Relaxed structures from a DFT study of ZrCl4 adsorbed on chlorinated rutile TiO2(110), with 2.6 terminal Cl and 2.6 bridging Cl per nm²

They can include metastable forms and reference structures, such as a clean host or a free molecule. Learned potentials proposed many of the starting structures, and made any amorphous part.

A slab (Cl10H12O75Ti36Zr), relaxed in r2SCAN+rVV10 with the first 54 atoms held:
134
Lattice="10.9719 0 0 3.3121 10.4601 0 0 0 32" pbc="T T F"
H 0.694 0.504 5
H 3.074 2.247 5
H 5.455 3.991 5
H 7.835 5.734 5
H 10.216 7.477 5
H 12.597 9.221 5
H 6.2 1.511 5.433
O 2.484 1.582 5.391
O 4.865 3.325 5.391
H 8.581 3.255 5.433
H 10.962 4.998 5.433
O 7.245 5.068 5.391
H 2.371 6.741 5.433
O 9.626 6.812 5.391
H 4.751 8.485 5.433
O 12.007 8.555 5.391
H 7.132 10.228 5.433
O 3.415 10.299 5.391
O 6.676 0.872 6.001
O 9.057 2.615 6.001
O 11.438 4.358 6.001
O 2.846 6.102 6.001
O 5.227 7.845 6.001
O 7.608 9.588 6.001
Ti 0 0 7.27
Ti 5.486 0 7.27
O 9.032 0.152 7.27
O 4.321 1.591 7.27
Ti 2.381 1.743 7.27
Ti 7.867 1.743 7.27
O 11.413 1.895 7.27
O 6.701 3.335 7.27
Ti 4.761 3.487 7.27
Ti 10.247 3.487 7.27
O 2.821 3.639 7.27
O 9.082 5.078 7.27
Ti 1.656 5.23 7.27
Ti 7.142 5.23 7.27
O 5.202 5.382 7.27
O 11.463 6.821 7.27
Ti 4.037 6.973 7.27
Ti 9.523 6.973 7.27
O 7.583 7.125 7.27
O 2.871 8.565 7.27
Ti 6.417 8.717 7.27
Ti 11.903 8.717 7.27
O 9.963 8.869 7.27
O 5.252 10.308 7.27
O 6.676 0.872 8.538
O 9.057 2.615 8.538
O 11.438 4.358 8.538
O 2.846 6.102 8.538
O 5.227 7.845 8.538
O 7.608 9.588 8.538
O 2.421 1.747 9.295
O 4.766 3.458 9.294
O 7.165 5.22 9.275
O 9.557 6.976 9.297
O 11.902 8.699 9.292
O 3.333 10.454 9.27
Ti 8.353 6.111 10.434
Ti 13.108 9.568 10.406
O 8.63 0.712 10.533
Ti 1.288 0.92 10.475
O 10.996 2.453 10.53
Ti 9.074 2.619 10.543
O 7.138 2.751 10.541
O 2.416 4.202 10.54
Ti 5.894 4.297 10.468
O 9.505 4.494 10.541
O 4.801 5.945 10.524
O 11.891 6.247 10.543
O 7.186 7.686 10.526
O 3.298 7.991 10.533
O 9.567 9.436 10.548
Ti 7.612 9.583 10.524
O 5.688 9.731 10.532
Ti 6.695 0.854 10.572
O 4.766 1.009 10.571
Ti 11.46 4.349 10.604
Ti 2.864 6.087 10.555
Ti 10.723 7.818 10.626
Ti 3.591 2.611 10.73
Ti 5.235 7.834 10.653
O 2.378 1.72 11.835
O 4.8 3.5 11.835
O 7.174 5.211 11.773
O 9.528 6.967 11.842
O 11.929 8.72 11.836
O 3.315 10.457 11.765
O 11.459 4.351 12.506
O 2.858 6.085 12.494
O 5.238 7.834 12.531
O 7.605 9.564 12.494
O 6.715 0.878 12.579
O 9.06 2.602 12.564
Ti 7.155 5.218 13.542
Ti 3.341 10.448 13.532
Ti 7.907 1.76 13.684
Ti 11.905 8.733 13.742
O 9.069 0.158 13.839
O 11.414 1.864 13.827
O 9.081 5.078 13.848
O 5.262 5.391 13.799
O 11.458 6.838 13.835
Ti 3.939 6.902 13.799
Ti 9.554 6.955 13.823
O 7.565 7.079 13.803
O 2.907 8.587 13.792
Ti 6.48 8.716 13.834
O 10 8.869 13.829
O 5.225 10.277 13.81
Ti 8.672 10.411 13.835
O 4.345 1.6 13.868
O 6.745 3.336 13.859
O 2.854 3.596 13.874
Ti 10.406 3.572 13.879
Ti 1.709 5.218 13.962
Ti 2.373 1.716 14.057
Ti 4.784 3.514 14.052
O 11.477 4.368 15.042
O 2.874 6.103 15.01
O 7.598 9.556 14.979
Cl 9.105 2.621 15.646
Cl 6.633 0.773 15.674
Cl 5.235 7.83 15.661
Cl 4.882 3.681 16.249
Cl 9.375 6.997 16.226
Cl 12.236 8.7 16.233
Cl 2.266 1.584 16.251
Zr 10.274 8.961 17.831
Cl 8.042 9.587 18.119
Cl 8.034 0.329 18.817
Cl 10.676 7.352 19.439

A slab (Cl10H12O75Ti36Zr), relaxed in r2SCAN+rVV10 with the first 54 atoms held:
134
Lattice="10.9719 0 0 3.3121 10.4601 0 0 0 32" pbc="T T F"
H 0.694 0.504 5
H 3.074 2.247 5
H 5.455 3.991 5
H 7.835 5.734 5
H 10.216 7.477 5
H 12.597 9.221 5
H 6.2 1.511 5.433
O 2.484 1.582 5.391
O 4.865 3.325 5.391
H 8.581 3.255 5.433
H 10.962 4.998 5.433
O 7.245 5.068 5.391
H 2.371 6.741 5.433
O 9.626 6.812 5.391
H 4.751 8.485 5.433
O 12.007 8.555 5.391
H 7.132 10.228 5.433
O 3.415 10.299 5.391
O 6.676 0.872 6.001
O 9.057 2.615 6.001
O 11.438 4.358 6.001
O 2.846 6.102 6.001
O 5.227 7.845 6.001
O 7.608 9.588 6.001
Ti 0 0 7.27
Ti 5.486 0 7.27
O 9.032 0.152 7.27
O 4.321 1.591 7.27
Ti 2.381 1.743 7.27
Ti 7.867 1.743 7.27
O 11.413 1.895 7.27
O 6.701 3.335 7.27
Ti 4.761 3.487 7.27
Ti 10.247 3.487 7.27
O 2.821 3.639 7.27
O 9.082 5.078 7.27
Ti 1.656 5.23 7.27
Ti 7.142 5.23 7.27
O 5.202 5.382 7.27
O 11.463 6.821 7.27
Ti 4.037 6.973 7.27
Ti 9.523 6.973 7.27
O 7.583 7.125 7.27
O 2.871 8.565 7.27
Ti 6.417 8.717 7.27
Ti 11.903 8.717 7.27
O 9.963 8.869 7.27
O 5.252 10.308 7.27
O 6.676 0.872 8.538
O 9.057 2.615 8.538
O 11.438 4.358 8.538
O 2.846 6.102 8.538
O 5.227 7.845 8.538
O 7.608 9.588 8.538
O 2.422 1.742 9.289
O 4.768 3.457 9.287
O 7.166 5.214 9.269
O 9.56 6.973 9.289
O 11.907 8.697 9.282
O 3.336 10.449 9.265
Ti 5.922 4.305 10.436
Ti 13.087 9.549 10.401
O 8.628 0.713 10.53
Ti 1.282 0.914 10.465
O 11.004 2.458 10.528
Ti 9.08 2.61 10.541
O 7.141 2.75 10.547
O 2.421 4.207 10.536
O 9.512 4.49 10.547
O 4.798 5.944 10.516
Ti 2.856 6.085 10.532
Ti 8.395 6.126 10.458
O 11.904 6.243 10.55
O 7.177 7.688 10.517
O 3.305 7.983 10.539
O 9.563 9.438 10.545
Ti 7.618 9.586 10.514
O 5.686 9.723 10.542
Ti 6.696 0.853 10.579
O 4.764 1.006 10.566
Ti 11.462 4.351 10.601
Ti 5.244 7.824 10.593
Ti 3.597 2.611 10.727
Ti 10.707 7.815 10.688
O 0.003 0.004 11.75
O 2.377 1.728 11.828
O 4.799 3.498 11.829
O 7.153 5.226 11.762
O 9.515 6.958 11.817
O 11.936 8.716 11.826
O 11.49 4.365 12.521
O 2.868 6.066 12.53
O 5.241 7.803 12.542
O 7.628 9.563 12.496
O 6.712 0.862 12.577
O 9.084 2.598 12.557
Ti 7.155 5.213 13.526
Ti 3.325 10.439 13.512
Ti 7.914 1.739 13.678
Ti 3.98 6.913 13.697
O 2.935 8.57 13.736
O 9.077 0.153 13.812
O 4.332 1.576 13.838
O 11.415 1.866 13.805
O 6.76 3.336 13.807
Ti 10.392 3.567 13.836
O 9.076 5.059 13.81
O 5.254 5.391 13.83
O 11.462 6.818 13.848
O 7.556 7.08 13.82
Ti 11.895 8.689 13.792
Ti 6.512 8.762 13.758
O 9.999 8.845 13.838
O 5.233 10.272 13.785
O 2.857 3.613 13.892
Ti 8.713 10.415 13.902
Ti 2.361 1.718 14.038
Ti 4.794 3.478 13.99
Ti 1.688 5.213 14.011
Ti 9.51 6.943 14.047
O 11.475 4.361 15.043
O 7.589 9.546 14.984
O 2.868 6.175 15.129
Cl 6.686 0.786 15.641
Cl 9.118 2.633 15.627
Cl 5.196 7.875 15.692
Cl 12.216 8.714 16.141
Cl 2.234 1.571 16.232
Cl 4.93 3.499 16.183
Cl 9.362 6.901 16.237
Zr 2.995 6.922 17.208
Cl 12.175 5.689 18.012
Cl 4.699 5.784 18.336
Cl 3.242 8.816 18.584

A slab (Cl10H12O75Ti36Zr), relaxed in r2SCAN+rVV10 with the first 54 atoms held:
134
Lattice="10.9719 0 0 3.3121 10.4601 0 0 0 32" pbc="T T F"
H 0.694 0.504 5
H 3.074 2.247 5
H 5.455 3.991 5
H 7.835 5.734 5
H 10.216 7.477 5
H 12.597 9.221 5
H 6.2 1.511 5.433
O 2.484 1.582 5.391
O 4.865 3.325 5.391
H 8.581 3.255 5.433
H 10.962 4.998 5.433
O 7.245 5.068 5.391
H 2.371 6.741 5.433
O 9.626 6.812 5.391
H 4.751 8.485 5.433
O 12.007 8.555 5.391
H 7.132 10.228 5.433
O 3.415 10.299 5.391
O 6.676 0.872 6.001
O 9.057 2.615 6.001
O 11.438 4.358 6.001
O 2.846 6.102 6.001
O 5.227 7.845 6.001
O 7.608 9.588 6.001
Ti 0 0 7.27
Ti 5.486 0 7.27
O 9.032 0.152 7.27
O 4.321 1.591 7.27
Ti 2.381 1.743 7.27
Ti 7.867 1.743 7.27
O 11.413 1.895 7.27
O 6.701 3.335 7.27
Ti 4.761 3.487 7.27
Ti 10.247 3.487 7.27
O 2.821 3.639 7.27
O 9.082 5.078 7.27
Ti 1.656 5.23 7.27
Ti 7.142 5.23 7.27
O 5.202 5.382 7.27
O 11.463 6.821 7.27
Ti 4.037 6.973 7.27
Ti 9.523 6.973 7.27
O 7.583 7.125 7.27
O 2.871 8.565 7.27
Ti 6.417 8.717 7.27
Ti 11.903 8.717 7.27
O 9.963 8.869 7.27
O 5.252 10.308 7.27
O 6.676 0.872 8.538
O 9.057 2.615 8.538
O 11.438 4.358 8.538
O 2.846 6.102 8.538
O 5.227 7.845 8.538
O 7.608 9.588 8.538
O 2.421 1.747 9.295
O 4.766 3.458 9.294
O 7.165 5.219 9.275
O 9.557 6.976 9.297
O 11.903 8.699 9.292
O 3.333 10.454 9.27
Ti 8.355 6.11 10.433
Ti 13.109 9.567 10.406
O 8.63 0.712 10.533
Ti 1.29 0.918 10.475
O 10.997 2.452 10.53
Ti 9.076 2.616 10.543
O 7.138 2.751 10.541
O 2.416 4.202 10.54
Ti 5.895 4.297 10.468
O 9.505 4.494 10.541
O 4.801 5.945 10.523
O 11.891 6.247 10.542
O 7.186 7.685 10.526
O 3.298 7.991 10.534
O 9.568 9.436 10.548
Ti 7.614 9.581 10.524
O 5.689 9.731 10.532
Ti 6.694 0.856 10.572
O 4.766 1.009 10.57
Ti 11.46 4.349 10.603
Ti 2.865 6.087 10.555
Ti 10.725 7.818 10.626
Ti 3.591 2.611 10.73
Ti 5.236 7.834 10.654
O 2.379 1.72 11.835
O 4.8 3.5 11.835
O 7.174 5.211 11.773
O 9.528 6.967 11.842
O 11.929 8.72 11.836
O 3.315 10.457 11.765
O 11.46 4.351 12.505
O 2.859 6.084 12.494
O 5.239 7.833 12.531
O 7.605 9.564 12.494
O 6.715 0.878 12.579
O 9.06 2.602 12.564
Ti 7.155 5.219 13.541
Ti 3.341 10.448 13.532
Ti 7.907 1.76 13.684
Ti 11.907 8.731 13.743
O 9.07 0.157 13.838
O 11.415 1.864 13.826
O 9.081 5.077 13.847
O 5.262 5.39 13.8
O 11.458 6.838 13.835
Ti 3.941 6.9 13.799
Ti 9.553 6.956 13.822
O 7.565 7.079 13.803
O 2.907 8.586 13.792
Ti 6.479 8.718 13.834
O 10 8.868 13.829
O 5.226 10.276 13.809
Ti 8.673 10.41 13.835
O 4.346 1.6 13.868
O 6.745 3.336 13.86
O 2.855 3.595 13.874
Ti 10.405 3.573 13.878
Ti 1.709 5.218 13.962
Ti 2.372 1.718 14.056
Ti 4.786 3.511 14.053
O 11.477 4.368 15.041
O 2.875 6.102 15.01
O 7.599 9.555 14.979
Cl 9.107 2.62 15.646
Cl 6.636 0.773 15.673
Cl 5.236 7.83 15.66
Cl 2.266 1.582 16.249
Cl 4.882 3.68 16.25
Cl 9.377 6.991 16.226
Cl 12.236 8.697 16.232
Zr 10.277 8.948 17.835
Cl 8.046 9.58 18.12
Cl 8.039 0.315 18.821
Cl 10.678 7.336 19.441
